Relaxed point defects in SbFO (Pnma)

Each is one defect in a periodic cell, named by the atoms that it adds and removes. Nearby atoms may have rearranged, and its site needn't be the most stable one. Unless it was free, the lattice is the bulk crystal's, which may come from another functional.

Sb in place of one O atom (F16O15Sb17, charge +5), loosely relaxed in r2SCAN+rVV10:
48
Lattice="0 8.1487 5.3603 0 8.1487 -5.3603 -8.86 0 5.3603" pbc="T T T"
Sb -0.673 7.233 -4.182
F -2.273 9.164 -2.8
O -4.054 7.191 -2.231
Sb -3.944 9.167 -1.771
F -6.316 9.17 -0.318
F -2.262 3.094 0.038
O -0.381 1.018 0.444
O -0.269 5.141 0.589
O -0.268 13.194 0.589
F -2.449 6.995 0.661
Sb -2.519 9.166 0.719
F -2.448 11.34 0.655
Sb -0.674 2.95 1.175
Sb -5.154 3.09 1.43
Sb -5.197 6.934 1.511
Sb -0.414 6.878 1.454
Sb -5.197 11.404 1.51
Sb -0.418 11.457 1.455
O -4.166 9.167 1.785
O -4.998 5.046 2.231
O -4.998 13.289 2.234
F -6.984 3.246 2.269
F -6.884 7.249 2.493
F -6.885 11.099 2.494
F -2.101 5.168 2.838
F -2.103 13.158 2.834
F -1.897 9.16 3.012
O -4.052 2.995 3.126
O -4.16 7.141 3.238
O -4.159 11.193 3.237
Sb -3.779 5.141 3.866
Sb -3.751 9.165 3.895
Sb -3.777 13.192 3.869
Sb -8.065 9.169 4.003
Sb -8.126 4.982 4.22
Sb -8.126 13.353 4.219
F -6.182 9.169 4.582
O -8.294 3.078 4.882
O -8.294 15.256 4.884
F -6.412 5.166 5.141
F -6.411 13.178 5.141
O -8.487 7.6 5.164
O -8.487 10.735 5.167
F -2.263 7.085 5.404
Sb -5.152 7.097 6.792
O -5.282 9.168 7.516
F -6.984 6.945 7.629
Sb -8.075 9.167 9.51

Sb in place of one O atom (F16O15Sb17, charge -1), loosely relaxed in r2SCAN+rVV10:
48
Lattice="0 8.1487 5.3603 0 8.1487 -5.3603 -8.86 0 5.3603" pbc="T T T"
Sb -0.604 7.229 -4.249
F -2.349 9.165 -2.848
Sb -3.975 9.167 -1.674
F -6.594 9.164 -0.183
F -2.368 3.077 0.228
O -0.574 1.019 0.312
Sb -1.73 9.167 0.314
O -0.4 4.953 0.458
O -0.401 13.38 0.458
F -2.541 6.251 0.765
F -2.541 12.078 0.763
Sb -0.604 2.956 1.111
Sb -0.662 6.81 1.341
Sb -0.66 11.522 1.34
Sb -5.077 3.094 1.382
Sb -4.97 7.147 1.459
Sb -4.97 11.189 1.455
O -4.886 5.129 2.11
O -4.888 13.206 2.11
O -4.916 9.168 2.217
F -6.746 3.121 2.421
F -6.725 7.086 2.377
F -6.724 11.251 2.376
O -3.959 3.071 3.05
F -1.997 4.985 3.124
F -1.999 13.344 3.119
O -3.962 15.265 3.052
O -3.894 7.141 3.173
O -3.896 11.195 3.171
F -2.02 9.167 3.269
Sb -3.841 5.085 3.829
Sb -3.841 13.252 3.828
Sb -3.867 9.168 3.923
Sb -8.168 13.225 4.149
Sb -8.165 5.107 4.151
Sb -8.292 9.166 4.16
O -8.338 3.008 4.791
O -8.343 15.327 4.788
O -8.378 7.065 4.96
O -8.376 11.268 4.959
F -6.448 5.026 5.13
F -6.452 13.318 5.131
F -6.68 9.168 5.316
F -2.369 7.109 5.591
Sb -5.079 7.094 6.744
O -5.018 9.168 7.312
F -6.747 7.07 7.785
Sb -8.212 9.167 9.415

Sb in place of one O atom (F16O15Sb17, charge +2, atomic moments summing to 0.5 μB), loosely relaxed in r2SCAN+rVV10:
48
Lattice="0 8.1487 5.3603 0 8.1487 -5.3603 -8.86 0 5.3603" pbc="T T T"
Sb -0.686 7.225 -4.13
F -2.563 8.931 -3.055
O -4.258 7.08 -2.022
Sb -3.85 9.106 -1.554
Sb -0.753 9.939 -0.265
F -6.524 9.127 -0.037
F -2.27 3.217 0.099
O -0.028 8.12 0.168
O -0.539 1.029 0.418
F -2.504 6.855 0.457
O -0.312 5.193 0.577
O -0.25 13.121 0.758
F -2.609 11.918 0.914
Sb -0.651 3.068 1.17
Sb -4.986 6.963 1.441
Sb -4.8 11.316 1.408
Sb -5.17 2.948 1.527
Sb -0.823 6.906 1.502
Sb -0.869 11.624 2.031
O -4.811 5.026 2.084
F -2.397 9.109 2.216
F -6.74 11.222 2.249
O -4.939 13.182 2.2
F -6.724 6.9 2.403
O -5.201 9.176 2.442
F -6.88 3.229 2.487
F -2.013 4.93 2.867
F -2.165 13.562 2.995
O -3.985 2.981 3.144
O -3.884 7.086 3.113
Sb -7.119 9.328 3.247
O -3.87 11.179 3.189
Sb -3.762 5.031 3.816
Sb -3.649 9.102 3.782
Sb -3.879 13.216 3.94
Sb -8.006 5.036 4.216
Sb -8.171 13.25 4.36
O -7.799 10.721 4.59
F -6.034 8.775 4.813
O -8.287 3.084 4.932
O -8.356 15.235 4.934
F -6.143 4.707 4.985
F -6.392 13.258 5.177
F -2.263 6.951 5.477
Sb -5.231 7.103 6.952
O -5.303 9.125 7.745
F -7.01 6.887 7.785
Sb -8.132 9.152 9.581

Sb in place of one O atom (F16O15Sb17, charge +4, atomic moments summing to 0.6 μB), loosely relaxed in r2SCAN+rVV10:
48
Lattice="0 8.1487 5.3603 0 8.1487 -5.3603 -8.86 0 5.3603" pbc="T T T"
Sb -0.716 7.258 -4.125
F -2.511 9.03 -2.941
O -4.215 7.078 -2.065
Sb -3.911 9.138 -1.538
Sb -0.835 9.677 -0.204
F -2.275 3.252 0.042
F -6.581 9.112 0.022
O -0.603 1.004 0.324
F -2.455 6.806 0.432
F -2.62 11.92 0.465
O -0.218 5.13 0.562
O -0.315 13.123 0.838
Sb -0.687 2.97 1.12
Sb -4.99 6.969 1.434
Sb -4.875 11.288 1.382
Sb -0.795 6.77 1.529
Sb -5.211 2.998 1.562
Sb -1.292 11.704 1.942
O -4.736 5.064 2.029
O -4.958 13.153 2.191
F -2.069 9.031 2.362
O -5.103 9.351 2.455
F -6.709 11.262 2.467
F -6.854 3.35 2.635
F -6.588 6.938 2.62
O -3.399 11.243 2.827
F -2.144 13.554 2.809
F -2.02 4.883 2.946
O -3.814 7.165 3.05
O -4.053 3.01 3.2
Sb -7.083 9.348 3.279
Sb -3.525 9.093 3.749
Sb -3.782 5.072 3.818
Sb -3.879 13.275 3.869
Sb -8.042 4.869 4.187
Sb -8.23 13.207 4.429
O -8.076 10.643 4.585
O -8.327 3.009 4.85
F -5.971 9.021 4.85
O -8.362 15.201 4.972
F -6.347 4.989 5.135
F -6.432 13.179 5.222
F -2.309 6.956 5.507
O -8.792 7.986 5.557
Sb -5.293 7.128 6.942
O -5.327 9.124 7.759
F -7.008 6.863 7.876
Sb -8.114 9.036 9.532

Sb in place of one O atom (F16O15Sb17, charge -2, atomic moments summing to 0.5 μB), loosely relaxed in r2SCAN+rVV10:
48
Lattice="0 8.1487 5.3603 0 8.1487 -5.3603 -8.86 0 5.3603" pbc="T T T"
Sb -0.596 7.237 -4.232
F -2.316 9.166 -2.982
Sb -3.908 9.168 -1.717
F -6.588 9.165 -0.148
F -2.365 3.065 0.247
O -0.555 1.019 0.32
Sb -1.929 9.163 0.399
O -0.406 4.941 0.452
O -0.406 13.392 0.455
F -2.578 6.18 0.784
F -2.577 12.15 0.781
Sb -0.594 2.948 1.13
Sb -0.686 6.802 1.321
Sb -0.686 11.528 1.322
Sb -5.058 3.098 1.365
Sb -4.968 7.2 1.47
Sb -4.967 11.136 1.469
O -4.893 5.142 2.108
O -4.893 13.194 2.107
F -6.753 7.064 2.338
O -5.036 9.168 2.336
F -6.751 11.273 2.338
F -6.724 3.086 2.407
O -3.925 3.082 3.022
O -3.926 15.254 3.022
F -1.998 4.997 3.143
F -2 13.335 3.137
O -3.896 7.152 3.187
O -3.895 11.183 3.186
F -2 9.166 3.36
Sb -3.859 5.087 3.824
Sb -3.858 13.249 3.823
Sb -3.882 9.168 3.979
Sb -8.163 5.095 4.15
Sb -8.351 9.166 4.232
Sb -8.164 13.237 4.151
O -8.329 3.002 4.799
O -8.335 15.333 4.795
O -8.362 7.041 4.971
O -8.36 11.29 4.973
F -6.436 5.005 5.121
F -6.519 9.169 5.106
F -6.437 13.339 5.12
F -2.367 7.12 5.605
Sb -5.061 7.091 6.728
O -4.973 9.169 7.251
F -6.725 7.106 7.771
Sb -8.192 9.168 9.433

F in place of one O atom (F41O39Sb40, charge +1), relaxed in r2SCAN+rVV10:
120
Lattice="8.86 -8.1487 5.3603 -8.86 -8.1487 5.3603 0 -12.2231 -5.3603" pbc="T T T"
Sb -0.644 -13.231 -4.194
F 2.056 -13.25 -2.882
F -2.075 -11.201 -2.457
F -2.052 -15.27 -2.421
Sb -3.801 -15.274 -1.505
Sb 5.075 -15.275 -1.517
Sb 0.636 -15.232 -1.199
Sb 0.645 -11.164 -1.211
Sb 0.639 -7.107 -1.191
O 0.408 -17.37 -0.465
O 0.485 -13.239 -0.508
O 0.504 -9.155 -0.497
O 0.506 -5.083 -0.485
F -6.495 -19.358 -0.235
F 2.275 -19.353 -0.175
F 2.331 -15.307 -0.218
F 2.351 -11.203 -0.237
F 2.361 -7.123 -0.235
F 6.497 -17.311 0.216
F -2.354 -13.223 0.233
F -2.361 -9.156 0.222
F -2.367 -5.088 0.224
F -2.385 -17.261 0.273
F -0.677 -19.354 0.433
O 8.349 -19.351 0.471
O -0.493 -15.247 0.486
O -0.497 -11.187 0.457
O -0.5 -7.119 0.474
O -0.511 -3.048 0.472
Sb -0.67 -21.588 1.213
Sb 8.22 -17.315 1.169
Sb -0.669 -17.119 1.209
Sb -0.632 -13.152 1.169
Sb -0.635 -9.133 1.16
Sb -0.64 -5.071 1.165
Sb -5.086 -21.392 1.505
Sb 3.794 -21.385 1.505
Sb -5.08 -17.325 1.496
Sb 3.792 -17.307 1.505
Sb -5.068 -13.248 1.494
Sb 3.794 -13.23 1.507
Sb -5.057 -9.172 1.498
Sb 3.78 -9.16 1.52
O -4.963 -23.432 2.215
O 3.931 -23.426 2.193
O -4.945 -19.36 2.195
O 3.905 -19.347 2.207
O -4.943 -15.285 2.191
O 3.917 -15.269 2.2
O -4.929 -11.209 2.189
O 3.909 -11.194 2.211
O -4.918 -7.131 2.187
O 3.908 -7.126 2.219
F 2.051 -21.405 2.429
F 2.047 -17.292 2.428
F -6.79 -13.239 2.448
F -6.798 -17.32 2.461
F 2.057 -13.221 2.453
F 2.059 -9.14 2.502
F 2.06 -5.119 2.514
F -2.067 -23.411 2.852
F -2.061 -19.358 2.878
F -2.06 -15.302 2.861
F 6.792 -15.277 2.898
F -2.048 -11.213 2.924
F 6.792 -11.198 2.892
F -2.034 -7.134 2.967
O -3.917 -21.396 3.142
O -3.919 -17.322 3.14
O -3.914 -13.251 3.145
O 4.929 -21.386 3.162
O 4.927 -17.309 3.161
O 4.938 -13.232 3.156
O -3.915 -9.172 3.156
O 4.944 -9.16 3.158
O -3.915 -5.093 3.158
O 4.951 -5.089 3.152
Sb -3.78 -19.356 3.837
Sb -3.791 -15.29 3.835
Sb -3.799 -11.216 3.847
Sb 5.058 -19.347 3.854
Sb 5.069 -15.272 3.851
Sb 5.075 -11.198 3.854
Sb -3.802 -7.134 3.853
Sb 5.081 -7.126 3.853
Sb 0.629 -7.127 4.141
Sb 0.644 -23.444 4.182
Sb 0.642 -19.372 4.153
Sb 0.654 -15.302 4.16
Sb -8.223 -11.196 4.176
Sb 0.637 -11.237 4.169
O 0.5 -17.321 4.845
O 0.511 -25.468 4.877
O 0.501 -21.398 4.856
O 0.49 -13.237 4.856
O -8.355 -9.163 4.875
O 0.408 -9.112 4.899
F 2.369 -23.43 5.123
F 2.359 -19.358 5.111
F 2.362 -15.275 5.121
F -6.501 -11.202 5.132
F 2.331 -11.166 5.147
F -2.362 -21.394 5.574
F -2.358 -17.318 5.575
F -2.352 -13.263 5.594
F -2.384 -9.224 5.634
F 6.49 -9.16 5.581
O -0.504 -23.43 5.831
O -0.505 -19.36 5.808
O -0.493 -15.293 5.814
O -0.497 -11.235 5.847
Sb -0.634 -21.396 6.519
Sb -0.629 -17.356 6.515
Sb -0.63 -13.332 6.537
Sb -5.086 -13.243 6.882
Sb 3.808 -13.241 6.86
F 2.076 -17.312 7.803
F 2.072 -13.246 7.796
F -2.063 -15.275 8.247
Sb 0.638 -15.283 9.539
